Relaxed point defects in CaMn2P2 (I4/mmm)

Each is one defect in a periodic cell, named by the atoms that it adds and removes. Nearby atoms may have rearranged, and its site needn't be the most stable one. Unless it was free, the lattice is the bulk crystal's, which may come from another functional.

One interstitial H atom (Ca8HMn16P16, net moment 1 μB), relaxed in r2SCAN with the lattice free:
41
Lattice="-7.7916 0 0 0 -7.8536 0.0004 0.0001 0.0006 12.0067" pbc="T T T"
Ca -3.85 -3.943 0.023
Ca -0.03 -3.943 0.023
H -1.94 -0.016 0.946
P -5.836 -5.917 1.609
P -5.836 -1.968 1.609
P -1.94 -5.634 1.733
P -1.94 -2.251 1.732
Mn -1.94 -0.016 2.573
Mn -7.767 -5.855 3.037
Mn -3.905 -5.855 3.037
Mn -5.836 -3.943 2.971
Mn -7.767 -2.03 3.036
Mn -3.905 -2.03 3.036
Mn -5.836 -0.016 3.018
Mn -1.94 -3.943 3.335
P -3.774 -0.016 4.278
P -0.106 -0.016 4.278
P -7.714 -3.942 4.491
P -3.958 -3.942 4.491
Ca -1.94 -5.961 5.989
Ca -5.836 -5.889 6.013
Ca -5.836 -1.996 6.012
Ca -1.94 -1.924 5.989
P -7.78 -3.942 7.629
P -3.891 -3.942 7.629
P -7.784 -0.016 7.576
P -3.888 -0.016 7.576
Mn -7.788 -5.914 8.991
Mn -3.883 -5.914 8.99
Mn -5.836 -3.942 9.029
Mn -1.94 -3.942 9.03
Mn -7.788 -1.971 8.99
Mn -3.883 -1.971 8.99
Mn -5.836 -0.015 8.98
Mn -1.94 -0.015 8.995
P -5.836 -5.917 10.386
P -1.94 -5.914 10.414
P -5.836 -1.967 10.386
P -1.94 -1.97 10.414
Ca -7.715 -0.015 11.943
Ca -3.956 -0.015 11.943
